Relaxed point defects in OGeSr3 (Pnma)

Each is one defect in a periodic cell, named by the atoms that it adds and removes. Nearby atoms may have rearranged, and its site needn't be the most stable one. Unless it was free, the lattice is the bulk crystal's, which may come from another functional.

Ge in place of one Sr atom (Ge13O12Sr35, charge -4), relaxed in r2SCAN:
60
Lattice="7.1478 0 -7.1357 0 -10.1087 0 -7.1478 0 -14.2713" pbc="T T T"
Sr -0.318 -7.578 -18.442
O -0.113 -10.107 -17.897
O -0.114 -5.049 -17.912
Sr 0.113 -2.527 -17.562
Sr 2.05 -9.633 -16.481
Sr 2.077 -5.53 -16.46
Sr -5.064 -9.631 -16.181
Sr -5.077 -5.538 -16.171
Sr -1.566 -9.769 -15.817
Sr -1.572 -5.391 -15.845
Sr -3.295 -2.529 -14.496
O -3.545 -4.921 -14.398
Ge 0.01 -2.523 -14.362
O -3.544 -0.139 -14.397
Ge 0.252 -7.572 -14.259
Sr -5.601 -4.904 -12.863
Sr -5.597 -0.153 -12.884
Sr 1.544 -4.884 -12.829
Sr 1.542 -0.163 -12.835
Sr -2.219 -5.545 -12.379
Sr -2.211 -9.659 -12.333
Ge -4.473 -7.587 -11.718
Ge -3.665 -2.524 -10.862
Sr -0.342 -2.529 -10.919
Sr 0.293 -7.582 -10.804
O 0.075 -5.026 -10.768
O 0.065 -0.03 -10.771
Ge 3.642 -7.598 -10.659
Ge 3.508 -2.533 -10.69
Ge -2.732 -7.584 -9.916
Sr 2.002 -5.002 -9.216
Sr 2.004 -0.054 -9.22
Sr 5.543 -5.155 -8.76
Sr -1.452 -10.032 -8.652
Sr 5.557 -10.01 -8.738
Sr -1.452 -5.137 -8.669
Sr -3.729 -2.518 -7.629
Ge 6.976 -7.581 -7.378
Sr 3.507 -2.527 -7.343
O 3.532 -5.02 -7.188
O 3.528 -0.036 -7.181
Ge 0.154 -7.587 -7.054
Sr 3.526 -7.585 -7.101
O -3.515 -4.982 -7.118
Ge -0.001 -2.532 -7.14
Ge 6.903 -2.529 -7.108
O -3.513 -0.067 -7.102
Sr -3.39 -7.58 -6.792
Sr 1.607 -5.011 -5.514
Sr 1.595 -0.059 -5.521
Sr 5.119 -4.761 -5.18
Sr -1.966 -4.659 -5.184
Sr -1.978 -0.379 -5.157
Sr 5.105 -0.29 -5.155
Sr -0.209 -7.583 -3.818
Ge 3.597 -7.579 -3.788
O 0.009 -5.037 -3.56
Ge 3.472 -2.53 -3.608
O 0.011 -0.019 -3.555
Sr 0.31 -2.526 -3.183

Ge in place of one Sr atom (Ge13O12Sr35, charge -1, atomic moments summing to 0.4 μB), loosely relaxed in r2SCAN:
60
Lattice="7.1478 0 -7.1357 0 -10.1087 0 -7.1478 0 -14.2713" pbc="T T T"
Sr -1.93 -4.788 -19.395
Sr 0.099 -7.737 -18.067
O -0.329 -0.042 -18.008
Ge -3.441 -7.543 -17.773
O 0.039 -5.035 -17.806
Sr 0.264 -2.321 -17.353
Sr -5.068 -9.837 -16.327
Sr 1.89 -5.297 -16.167
Sr -1.638 -5.269 -15.913
Sr -1.376 -9.821 -15.783
Sr -3.501 -2.512 -14.63
O -3.552 -10.102 -14.287
O 3.538 -5.053 -14.302
Ge -6.985 -7.548 -14.236
Ge 0.003 -7.436 -14.182
O -3.611 -5.054 -14.242
Ge -0.183 -2.629 -14.179
Sr 3.399 -7.728 -14.061
Sr -3.59 -7.59 -13.961
Sr 1.497 -0.228 -12.905
Sr -5.713 -0.261 -12.781
Sr -5.605 -4.759 -12.678
Sr 1.632 -4.815 -12.636
Sr -1.906 -4.847 -12.369
Sr -2.024 -0.226 -12.245
Sr 0.008 -7.605 -10.999
Ge -3.622 -2.536 -10.84
Ge 3.702 -7.556 -10.679
O -0.032 -5.071 -10.658
Ge 3.396 -2.61 -10.675
O 0.017 -0.011 -10.718
Ge -3.408 -7.728 -10.616
Sr 0.075 -2.519 -10.366
Ge -4.465 -10.001 -9.839
Sr 2.049 -9.862 -9.2
Sr 1.945 -5.323 -9.055
Sr 5.509 -5.366 -8.74
Sr -1.593 -5.272 -8.662
Sr -1.516 -9.879 -8.553
Sr 5.621 -9.796 -8.603
Sr -3.644 -2.359 -7.592
Sr 3.631 -2.547 -7.507
Ge 0.158 -7.555 -7.174
O 3.515 -0.004 -7.156
O 3.575 -5.07 -7.106
Ge -0.169 -2.572 -7.134
Ge 6.974 -2.559 -7.112
O -3.398 -0.037 -6.807
Sr 3.486 -7.585 -6.698
Sr 1.47 -0.312 -5.612
Sr 1.611 -4.755 -5.497
Sr -2.014 -4.8 -5.196
Sr 4.939 -0.332 -5.058
Sr -2.087 -0.318 -4.914
Sr -0.075 -7.588 -3.977
O -0.031 -5.07 -3.566
Ge 3.336 -2.599 -3.568
O 0.021 -10.102 -3.507
Sr 0.04 -2.54 -3.146
Sr 1.93 -5.336 -1.945

Ge in place of one Sr atom (Ge13O12Sr35, charge -3, atomic moments summing to 0.4 μB), loosely relaxed in r2SCAN:
60
Lattice="7.1478 0 -7.1357 0 -10.1087 0 -7.1478 0 -14.2713" pbc="T T T"
Sr -0.268 -7.578 -18.463
O -0.075 -10.09 -17.895
O -0.084 -5.062 -17.906
Sr 0.054 -2.526 -17.553
Sr 2.056 -9.71 -16.455
Sr 2.068 -5.458 -16.44
Sr -5.066 -9.624 -16.193
Sr -5.087 -5.558 -16.165
Sr -1.591 -5.436 -15.854
Sr -1.58 -9.71 -15.826
Sr -3.296 -2.527 -14.602
O -3.549 -4.926 -14.375
O -3.549 -0.133 -14.383
Ge 0.266 -7.566 -14.281
Ge 0.003 -2.528 -14.347
Sr -5.606 -4.842 -12.87
Sr -5.611 -0.198 -12.9
Sr 1.555 -4.903 -12.808
Sr 1.541 -0.146 -12.818
Sr -2.189 -5.391 -12.351
Sr -2.197 -9.786 -12.318
Ge -4.427 -7.583 -11.702
Sr -0.266 -2.529 -10.87
Sr 0.241 -7.586 -10.809
O 0.034 -5.044 -10.766
Ge -3.662 -2.526 -10.842
O 0.038 -0.02 -10.764
Ge 3.61 -7.592 -10.692
Ge 3.461 -2.533 -10.711
Ge -2.779 -7.582 -9.95
Sr 1.996 -5.041 -9.2
Sr 2.009 -0.015 -9.211
Sr 5.541 -5.155 -8.761
Sr 5.56 -10.011 -8.74
Sr -1.439 -10.053 -8.628
Sr -1.445 -5.115 -8.643
Sr -3.718 -2.528 -7.571
Ge 6.998 -7.577 -7.393
Sr 3.5 -2.528 -7.349
O 3.536 -5.025 -7.187
O 3.534 -0.033 -7.182
Ge 0.156 -7.585 -7.076
Sr 3.543 -7.586 -7.088
O -3.522 -4.995 -7.129
Ge -0.018 -2.534 -7.134
Ge 6.9 -2.53 -7.122
O -3.528 -0.062 -7.126
Sr -3.396 -7.584 -6.824
Sr 1.611 -5.012 -5.513
Sr 1.591 -0.061 -5.531
Sr 5.123 -4.768 -5.178
Sr -1.966 -4.663 -5.172
Sr -1.982 -0.38 -5.151
Sr 5.11 -0.282 -5.158
Sr -0.236 -7.588 -3.835
Ge 3.649 -7.577 -3.768
O 0.012 -5.049 -3.559
Ge 3.481 -2.527 -3.629
O 0.012 -0.016 -3.559
Sr 0.319 -2.532 -3.192

Sr in place of one O atom (Ge12O11Sr37, charge +2, atomic moments summing to 0.8 μB), relaxed in r2SCAN:
60
Lattice="7.1478 0 -7.1357 0 -10.1087 0 -7.1478 0 -14.2713" pbc="T T T"
Sr -0.033 -7.255 -18.731
Sr -0.001 -10.106 -17.815
Ge -3.059 -7.75 -17.809
O 0.001 -5.06 -17.843
Sr 0.031 -2.866 -16.964
Sr 2.091 -5.537 -16.275
Sr 2.449 -9.596 -16.143
Sr -1.56 -5.692 -15.809
Sr -1.562 -9.682 -15.329
Sr -3.32 -2.598 -14.831
Ge 0.457 -7.607 -14.35
O -3.573 -5.057 -14.271
O -3.578 -0.002 -14.267
Ge -0.268 -2.533 -13.944
Sr -3.832 -7.516 -13.715
Sr 3.739 -7.539 -13.707
Sr -5.599 -0.428 -13.203
Sr 1.606 -4.772 -12.716
Sr -5.59 -4.422 -12.74
Sr 1.564 -0.281 -12.722
Sr -2.06 -4.67 -12.193
Sr -2.155 -0.327 -12.047
Sr -0.067 -7.575 -11.204
Ge 3.374 -2.544 -10.787
O -0.001 -10.089 -10.705
Ge -3.206 -7.466 -10.673
O 0.003 -5.06 -10.722
Ge -4.09 -2.363 -10.741
Ge 3.776 -7.57 -10.623
Sr 0.17 -2.529 -10.359
Sr 2.052 -9.734 -9.23
Sr 1.989 -5.444 -9.166
Sr 5.589 -9.828 -8.692
Sr -1.484 -5.371 -8.665
Sr 5.548 -5.339 -8.701
Sr -1.358 -9.816 -8.585
Sr 3.415 -2.575 -7.703
Sr -3.5 -2.543 -7.561
O -3.513 -5.045 -7.151
Ge -0.198 -2.548 -7.186
O 3.431 -0.031 -7.204
O -3.424 -10.083 -7.076
Ge 0.204 -7.562 -7.094
O 3.519 -5.068 -7.129
Ge 6.696 -2.51 -7.071
Sr 3.501 -7.571 -6.723
Sr 1.367 -0.293 -5.69
Sr 1.489 -4.743 -5.616
Sr 4.717 -0.511 -5.275
Sr -1.986 -4.673 -5.112
Sr 5.062 -4.572 -5.143
Sr -2.048 -0.372 -5.048
Sr -0.17 -7.585 -3.922
O 0.002 -5.053 -3.561
Ge 3.215 -2.64 -3.607
O 0.005 -0.026 -3.572
Sr 0.078 -2.54 -3.073
Sr 2.153 -9.786 -2.222
Sr 2.06 -5.437 -2.08
Ge 0.271 -7.576 -0.34

Sr in place of one O atom (Ge12O11Sr37, charge +4), relaxed in r2SCAN:
60
Lattice="7.1478 0 -7.1357 0 -10.1087 0 -7.1478 0 -14.2713" pbc="T T T"
Sr -0.038 -7.208 -18.522
Sr 0.092 -10.092 -17.852
Ge -3.078 -7.736 -17.787
O -0.006 -5.05 -17.838
Sr -0.001 -2.887 -17.158
Sr -5.06 -5.466 -16.353
Sr 2.084 -5.484 -16.209
Sr 2.443 -9.663 -16.03
Sr -1.566 -5.634 -15.758
Sr -1.618 -9.625 -15.379
Sr -3.292 -2.589 -14.833
Ge -6.966 -7.688 -14.379
Ge 0.434 -7.617 -14.358
O -3.574 -5.056 -14.265
O -3.564 -0.002 -14.282
Ge -0.179 -2.449 -14.146
Sr -3.852 -7.53 -13.717
Sr 3.748 -7.541 -13.679
Sr -5.531 -0.511 -13.234
Sr -5.588 -4.474 -12.778
Sr 1.597 -4.752 -12.71
Sr 1.581 -0.263 -12.673
Sr -2.097 -4.63 -12.175
Sr -2.137 -0.298 -12.05
Sr -0.128 -7.575 -11.199
O -0.064 -5.05 -10.757
Ge 3.348 -2.554 -10.804
Ge -4.109 -2.337 -10.77
O -0.023 -10.091 -10.703
Ge -3.358 -7.548 -10.678
Ge 3.798 -7.558 -10.603
Sr 0.16 -2.521 -10.309
Sr 2.036 -9.703 -9.233
Sr 1.975 -5.437 -9.182
Sr 5.564 -9.849 -8.742
Sr 5.554 -5.368 -8.699
Sr -1.358 -9.828 -8.563
Sr -1.497 -5.361 -8.645
Sr 3.407 -2.573 -7.723
Sr -3.511 -2.553 -7.533
Ge -0.204 -2.569 -7.158
O 3.421 -0.033 -7.234
Ge 0.204 -7.546 -7.123
O 3.521 -5.071 -7.142
O -3.518 -5.045 -7.132
Ge 6.71 -2.512 -7.072
O -3.405 -10.085 -7.029
Sr 3.511 -7.567 -6.752
Sr 1.37 -0.294 -5.713
Sr 1.498 -4.753 -5.633
Sr 4.744 -0.436 -5.359
Sr 5.057 -4.614 -5.201
Sr -1.974 -4.678 -5.088
Sr -2.027 -0.406 -5.039
Sr -0.165 -7.599 -3.977
Ge 3.351 -2.554 -3.601
O 0.03 -0.025 -3.573
O 0.064 -5.073 -3.52
Sr 0.133 -2.547 -3.08
Sr 2.143 -9.808 -2.243

Sr in place of one O atom (Ge12O11Sr37, charge -2), relaxed in r2SCAN:
60
Lattice="7.1478 0 -7.1357 0 -10.1087 0 -7.1478 0 -14.2713" pbc="T T T"
Sr 0.013 -7.308 -18.876
Ge -3.083 -7.745 -17.885
O 0 -5.074 -17.851
Sr 0.03 -0.04 -17.861
Sr -0.006 -2.842 -16.815
Sr -4.919 -9.804 -16.492
Sr 2.013 -5.533 -16.266
Sr 2.38 -9.421 -16.235
Sr -1.576 -5.77 -15.869
Sr -1.421 -9.505 -15.319
Sr -3.223 -2.543 -14.915
O -3.571 -5.065 -14.291
O -3.564 -0.006 -14.297
Ge 0.424 -7.426 -14.05
Ge -0.276 -2.515 -13.795
Sr -3.902 -7.588 -13.663
Sr 3.632 -7.505 -13.693
Sr -5.697 -0.641 -13.271
Sr 1.572 -4.74 -12.66
Sr -5.567 -4.37 -12.699
Sr 1.486 -0.194 -12.736
Sr -2.021 -4.749 -12.266
Sr -2.227 -0.318 -12.085
Sr -0.089 -7.559 -11.038
Ge 3.353 -2.512 -10.827
O -0.027 -10.086 -10.651
Ge -4.075 -2.374 -10.69
Ge 3.795 -7.624 -10.59
Ge -3.168 -7.347 -10.618
O 0.023 -5.025 -10.631
Sr 0.124 -2.511 -10.345
Sr 2.058 -9.811 -9.208
Sr 1.994 -5.461 -9.142
Sr 5.572 -5.394 -8.764
Sr 5.666 -9.931 -8.686
Sr -1.547 -5.292 -8.666
Sr -1.423 -9.838 -8.577
Sr 3.513 -2.62 -7.723
Sr -3.623 -2.471 -7.56
Ge 6.716 -2.707 -7.371
O 3.546 -5.12 -7.175
O 3.497 -0.096 -7.214
O -3.498 -10.026 -7.071
Ge 0.228 -7.573 -7.15
O -3.553 -5.007 -7.117
Ge -0.233 -2.554 -7.141
Sr 3.618 -7.65 -6.735
Sr 1.424 -0.309 -5.709
Sr 1.541 -4.826 -5.623
Sr -1.998 -4.651 -5.157
Sr 5.13 -4.614 -5.157
Sr 4.779 -0.696 -5.193
Sr -2.06 -0.334 -5.084
Sr -0.116 -7.61 -3.939
O -0.033 -5.094 -3.661
Ge 3.165 -2.771 -3.69
O 0.022 -0.038 -3.641
Sr 0.083 -2.563 -3.254
Sr 2.02 -5.376 -2.042
Ge 0.293 -7.611 -0.493

Sr in place of one O atom (Ge12O11Sr37, charge +3, atomic moments summing to 0.2 μB), relaxed in r2SCAN:
60
Lattice="7.1478 0 -7.1357 0 -10.1087 0 -7.1478 0 -14.2713" pbc="T T T"
Sr -0.061 -7.396 -18.443
Ge -3.172 -7.332 -17.833
O 0.035 -5.016 -17.811
Sr 0.138 -2.612 -17.419
Sr 2.006 -5.418 -16.202
Sr -5.165 -5.277 -16.228
Sr -1.862 -9.735 -15.888
Sr -1.518 -5.445 -15.78
Sr 1.686 -9.724 -15.642
Sr -3.096 -2.614 -14.503
Sr -5.818 -0.728 -14.547
Ge -6.906 -7.844 -14.438
Ge 0.049 -2.421 -14.266
O 3.543 -10.096 -14.166
O 3.52 -5.054 -14.195
O -3.542 -5.048 -14.216
Ge 0.022 -7.579 -14.124
O -3.521 -0.001 -14.048
Sr -3.661 -7.538 -13.826
Sr 3.573 -7.547 -13.757
Sr -5.545 -4.62 -12.671
Sr 1.523 -4.749 -12.643
Sr -1.537 -0.23 -12.485
Sr 1.869 -0.322 -12.297
Sr -2.01 -4.956 -12.129
Sr -4.723 -10.083 -11.786
Sr 0.005 -7.575 -10.949
Ge -3.597 -2.589 -10.709
Ge 3.431 -2.51 -10.652
Ge 3.572 -7.608 -10.601
O -0.024 -5.063 -10.622
O 0.013 -0.009 -10.611
Ge -3.437 -7.591 -10.538
Sr -0.044 -2.551 -10.231
Sr 1.966 -5.332 -9.093
Sr 1.796 -9.784 -8.933
Sr 5.27 -9.819 -8.916
Sr -1.782 -9.833 -8.806
Sr -1.592 -5.333 -8.59
Sr 5.525 -5.434 -8.54
Sr 3.481 -2.588 -7.565
Sr -3.632 -2.545 -7.538
Ge 0.042 -7.651 -7.093
Ge -0.211 -2.597 -7.074
O 3.479 -0.035 -7.095
O 3.441 -5.087 -7.028
Ge 6.603 -2.855 -6.962
Sr 3.392 -7.582 -6.64
Sr 1.48 -0.445 -5.622
Sr 1.42 -4.848 -5.539
Sr -1.885 -0.381 -5.284
Sr 5.157 -0.325 -5.344
Sr -2.102 -4.657 -5.06
Sr 4.926 -4.589 -4.966
Sr -0.406 -7.512 -3.985
O -0.068 -10.088 -3.593
O -0.082 -5.059 -3.483
Ge 3.303 -2.244 -3.324
Sr -0.059 -2.558 -3.117
Sr 2.031 -9.304 -2.668

Sr in place of one O atom (Ge12O11Sr37, charge +1, atomic moments summing to 1.2 μB), relaxed in r2SCAN:
60
Lattice="7.1478 0 -7.1357 0 -10.1087 0 -7.1478 0 -14.2713" pbc="T T T"
Sr -0.012 -7.263 -18.722
Sr -0.014 -10.074 -17.784
Ge -3.071 -7.749 -17.818
O 0.002 -5.053 -17.847
Sr 0.005 -2.841 -16.989
Sr 2.049 -5.503 -16.241
Sr 2.388 -9.527 -16.129
Sr -1.575 -5.667 -15.815
Sr -1.518 -9.589 -15.285
Sr -3.305 -2.571 -14.839
O -3.571 -5.055 -14.273
O -3.587 -0.003 -14.255
Ge 0.398 -7.493 -14.184
Ge -0.257 -2.502 -13.958
Sr -3.859 -7.537 -13.705
Sr 3.668 -7.512 -13.689
Sr -5.664 -0.524 -13.21
Sr 1.572 -4.751 -12.691
Sr -5.57 -4.447 -12.74
Sr 1.524 -0.244 -12.702
Sr -2.026 -4.703 -12.222
Sr -2.183 -0.32 -12.049
Sr -0.095 -7.56 -11.112
Ge 3.352 -2.528 -10.823
O -0.027 -10.086 -10.673
O -0.004 -5.033 -10.673
Ge -4.067 -2.382 -10.719
Ge 3.794 -7.592 -10.602
Ge -3.237 -7.436 -10.64
Sr 0.132 -2.513 -10.332
Sr 2.048 -9.767 -9.212
Sr 1.991 -5.446 -9.154
Sr 5.626 -9.872 -8.718
Sr 5.573 -5.368 -8.732
Sr -1.522 -5.338 -8.653
Sr -1.398 -9.825 -8.569
Sr 3.488 -2.591 -7.733
Sr -3.552 -2.508 -7.547
Ge 6.76 -2.635 -7.254
O 3.544 -5.085 -7.155
Ge -0.213 -2.552 -7.153
O 3.482 -0.06 -7.22
O -3.467 -10.048 -7.056
Ge 0.223 -7.564 -7.129
O -3.539 -5.019 -7.125
Sr 3.569 -7.598 -6.731
Sr 1.415 -0.298 -5.705
Sr 1.525 -4.775 -5.63
Sr 4.786 -0.59 -5.279
Sr 5.1 -4.609 -5.177
Sr -1.981 -4.67 -5.128
Sr -2.038 -0.353 -5.066
Sr -0.125 -7.591 -3.948
O 0.013 -5.074 -3.608
Ge 3.249 -2.68 -3.635
O 0.034 -0.018 -3.609
Sr 0.104 -2.544 -3.187
Sr 2.175 -9.804 -2.209
Sr 2.032 -5.417 -2.057
Ge 0.252 -7.608 -0.335

Sr in place of one O atom (Ge12O11Sr37, charge -1, atomic moments summing to 0.5 μB), relaxed in r2SCAN:
60
Lattice="7.1478 0 -7.1357 0 -10.1087 0 -7.1478 0 -14.2713" pbc="T T T"
Sr 0.022 -7.333 -18.794
Ge -3.065 -7.75 -17.867
Sr 0.018 -0.057 -17.921
O 0.004 -5.075 -17.847
Sr -0.008 -2.817 -16.887
Sr -4.929 -9.807 -16.484
Sr 2.03 -5.495 -16.267
Sr 2.361 -9.449 -16.232
Sr -1.568 -5.713 -15.849
Sr -1.429 -9.546 -15.357
Sr -3.256 -2.563 -14.885
O -3.565 -5.065 -14.284
O -3.551 -0.008 -14.302
Ge 0.405 -7.449 -14.1
Ge -0.272 -2.522 -13.875
Sr -3.861 -7.57 -13.692
Sr 3.644 -7.518 -13.708
Sr -5.669 -0.586 -13.269
Sr 1.577 -4.744 -12.679
Sr -5.577 -4.424 -12.717
Sr 1.502 -0.209 -12.745
Sr -2.026 -4.728 -12.248
Sr -2.2 -0.31 -12.097
Sr -0.097 -7.568 -11.05
Ge 3.356 -2.517 -10.82
O -0.02 -10.094 -10.669
Ge -4.09 -2.367 -10.717
Ge 3.79 -7.607 -10.603
Ge -3.194 -7.367 -10.623
O 0.025 -5.032 -10.648
Sr 0.134 -2.518 -10.355
Sr 2.058 -9.799 -9.214
Sr 1.997 -5.466 -9.143
Sr 5.649 -9.913 -8.669
Sr 5.57 -5.377 -8.743
Sr -1.536 -5.306 -8.668
Sr -1.425 -9.83 -8.591
Sr 3.495 -2.616 -7.717
Sr -3.616 -2.478 -7.567
Ge 6.72 -2.661 -7.297
O 3.543 -5.12 -7.165
O 3.477 -0.092 -7.204
O -3.489 -10.039 -7.084
Ge 0.215 -7.574 -7.14
O -3.544 -5.011 -7.12
Ge -0.227 -2.552 -7.148
Sr 3.598 -7.652 -6.729
Sr 1.41 -0.293 -5.703
Sr 1.532 -4.825 -5.622
Sr 4.769 -0.695 -5.211
Sr -1.996 -4.658 -5.142
Sr 5.121 -4.644 -5.15
Sr -2.06 -0.328 -5.07
Sr -0.14 -7.611 -3.935
Ge 3.184 -2.761 -3.672
O -0.023 -5.092 -3.634
O 0.022 -0.034 -3.615
Sr 0.087 -2.557 -3.217
Sr 2.037 -5.397 -2.045
Ge 0.295 -7.598 -0.418

Sr in place of one Ge atom (Ge11O12Sr37, charge +2, atomic moments summing to 0.4 μB), loosely relaxed in r2SCAN:
60
Lattice="7.1478 0 -7.1357 0 -10.1087 0 -7.1478 0 -14.2713" pbc="T T T"
Sr -0.112 -7.586 -18.26
O 0.021 -5.04 -17.862
O 0.021 -0.029 -17.876
Ge -3.327 -7.571 -17.702
Sr 0.279 -2.528 -17.606
Sr 2.097 -9.923 -16.342
Sr 2.07 -5.244 -16.323
Sr -1.843 -4.811 -16.112
Sr -1.782 -0.228 -16.07
Sr -3.829 -2.52 -14.486
Sr -0.217 -7.515 -14.449
Ge -7.059 -7.573 -14.301
O -3.61 -5.034 -14.288
Ge -0.064 -2.544 -14.29
O -3.6 -0.006 -14.299
Sr -3.782 -7.579 -13.993
Sr -5.554 -4.898 -12.696
Sr -5.572 -0.151 -12.712
Sr 1.69 -0.311 -12.574
Sr 1.728 -4.746 -12.528
Sr -1.948 -4.719 -12.294
Sr -1.964 -0.325 -12.28
Ge -3.399 -7.568 -10.799
Sr -0.075 -7.584 -10.784
Ge 3.724 -7.577 -10.679
Ge -3.653 -2.525 -10.718
Ge 3.473 -2.534 -10.723
O 0.034 -5.033 -10.643
O 0.032 -0.028 -10.647
Sr 0.095 -2.527 -10.289
Sr 2.035 -9.796 -9.092
Sr 1.988 -5.379 -9.041
Sr 5.547 -9.785 -8.753
Sr 5.497 -5.39 -8.801
Sr -1.54 -9.966 -8.679
Sr -1.57 -5.217 -8.709
Sr 3.64 -2.527 -7.588
Sr -3.585 -2.525 -7.485
Ge 0.142 -7.588 -7.207
O -3.552 -5.054 -7.139
O 3.593 -5.05 -7.127
Ge -0.107 -2.539 -7.084
Ge 7.057 -2.523 -7.085
O -3.539 -0.009 -7.128
O 3.593 -0.005 -7.127
Sr -3.389 -7.583 -6.765
Sr 3.556 -7.583 -6.668
Sr 1.65 -4.725 -5.505
Sr 1.615 -0.329 -5.54
Sr 5.252 -4.715 -5.285
Sr -1.914 -4.714 -5.178
Sr 5.21 -0.347 -5.236
Sr -1.954 -0.341 -5.136
Sr -0.093 -7.589 -4.035
O 0.013 -10.106 -3.576
O 0.009 -5.058 -3.579
Ge 3.489 -2.536 -3.536
Sr 0.072 -2.522 -3.13
Sr 1.954 -9.784 -2.022
Sr 1.893 -5.378 -1.969

Sr in place of one Ge atom (Ge11O12Sr37, charge +4), relaxed in r2SCAN:
60
Lattice="7.1478 0 -7.1357 0 -10.1087 0 -7.1478 0 -14.2713" pbc="T T T"
Sr -0.115 -7.581 -18.27
O 0.036 -5.035 -17.853
O 0.025 -0.009 -17.847
Ge -3.291 -7.582 -17.645
Sr 0.23 -2.528 -17.581
Sr 2.108 -9.98 -16.367
Sr 2.124 -5.205 -16.38
Sr -1.842 -4.867 -16.112
Sr -1.861 -0.204 -16.131
Sr -3.84 -2.526 -14.531
Sr -0.116 -7.655 -14.324
Ge -7.095 -7.577 -14.32
O -3.601 -5.043 -14.285
O -3.6 -0.005 -14.286
Ge -0.083 -2.488 -14.225
Sr -3.811 -7.58 -13.989
Sr -5.584 -4.871 -12.725
Sr -5.585 -0.173 -12.716
Sr 1.786 -4.739 -12.5
Sr 1.799 -0.325 -12.488
Sr -1.972 -4.702 -12.298
Sr -1.978 -0.381 -12.295
Ge -3.428 -7.584 -10.76
Ge 3.589 -7.573 -10.821
O 0.025 -5.041 -10.685
Ge -3.673 -2.52 -10.692
Ge 3.492 -2.528 -10.731
O 0.025 -0.002 -10.694
Sr -0.135 -7.577 -10.61
Sr 0.153 -2.525 -10.315
Sr 2.002 -9.797 -9.04
Sr 1.992 -5.36 -9.027
Sr 5.514 -9.803 -8.779
Sr 5.496 -5.364 -8.797
Sr -1.545 -10.05 -8.695
Sr -1.537 -5.108 -8.691
Sr 3.624 -2.525 -7.584
Sr -3.605 -2.525 -7.463
Ge 0.139 -7.585 -7.214
O -3.546 -5.047 -7.159
O 3.591 -10.1 -7.128
O 3.591 -5.058 -7.127
Ge -0.09 -2.526 -7.111
Ge 7.041 -2.519 -7.093
O -3.551 -0.001 -7.149
Sr -3.231 -7.579 -6.862
Sr 3.567 -7.579 -6.615
Sr 1.645 -4.709 -5.514
Sr 1.635 -0.336 -5.525
Sr 5.244 -4.696 -5.279
Sr 5.231 -0.351 -5.271
Sr -1.896 -4.688 -5.186
Sr -1.899 -0.36 -5.179
Sr -0.11 -7.582 -4.043
O 0.002 -10.097 -3.587
O 0.002 -5.063 -3.587
Ge 3.493 -2.534 -3.538
Sr 0.075 -2.525 -3.123
Sr 1.896 -9.769 -1.993
Sr 1.888 -5.388 -1.992

Sr in place of one Ge atom (Ge11O12Sr37, charge -2, atomic moments summing to 0.6 μB), relaxed in r2SCAN:
60
Lattice="7.1478 0 -7.1357 0 -10.1087 0 -7.1478 0 -14.2713" pbc="T T T"
Sr -0.077 -7.584 -18.263
Ge -3.547 -7.536 -17.851
O -0.034 -5.01 -17.905
O -0.015 -0.047 -17.902
Sr 0.112 -2.524 -17.497
Sr 2.074 -9.935 -16.324
Sr -1.943 -5.08 -16.187
Sr 1.854 -5.302 -16.123
Sr -1.671 -10.023 -15.922
Sr -3.702 -2.517 -14.627
Sr -0.007 -7.55 -14.368
O -3.662 -5.016 -14.282
Ge -0.077 -2.571 -14.279
O -3.667 -0.044 -14.277
Sr -3.671 -7.577 -13.831
Sr 3.697 -7.587 -13.841
Sr -5.598 -0.25 -12.711
Sr 1.668 -0.408 -12.606
Sr -5.423 -4.784 -12.526
Sr 1.787 -4.698 -12.483
Sr -1.877 -4.688 -12.409
Sr -1.983 -0.31 -12.287
Sr -0.065 -7.591 -10.936
Ge -3.672 -2.554 -10.731
Ge 3.536 -2.542 -10.699
Ge -3.483 -7.567 -10.623
Ge 3.72 -7.579 -10.594
O 0.013 -5.013 -10.639
O 0.018 -0.045 -10.645
Sr 0.027 -2.531 -10.255
Sr 2.003 -9.801 -9.099
Sr 1.849 -5.373 -8.961
Sr -1.732 -5.329 -8.852
Sr 5.392 -5.346 -8.91
Sr -1.561 -9.859 -8.687
Sr 5.559 -9.814 -8.743
Sr -3.525 -2.537 -7.553
Sr 3.592 -2.524 -7.541
Ge 0.122 -7.567 -7.199
O -3.489 -5.001 -7.106
O 3.58 -5.044 -7.149
Ge -0.053 -2.525 -7.068
Ge 7.047 -2.534 -7.112
O -3.5 -0.052 -7.108
O 3.584 -0.01 -7.138
Sr 3.575 -7.586 -6.761
Sr 1.619 -0.264 -5.54
Sr 1.767 -4.776 -5.389
Sr 5.345 -4.731 -5.384
Sr -1.807 -4.701 -5.295
Sr 5.167 -0.317 -5.174
Sr -1.951 -0.325 -5.146
Sr -0.042 -7.587 -4.007
O 0.013 -5.05 -3.574
Ge 3.495 -2.544 -3.59
O 0.023 -0.002 -3.568
Sr 0.084 -2.52 -3.155
Sr 1.97 -9.759 -1.976
Sr 1.766 -5.413 -1.802
Ge 0.037 -7.565 -0.045
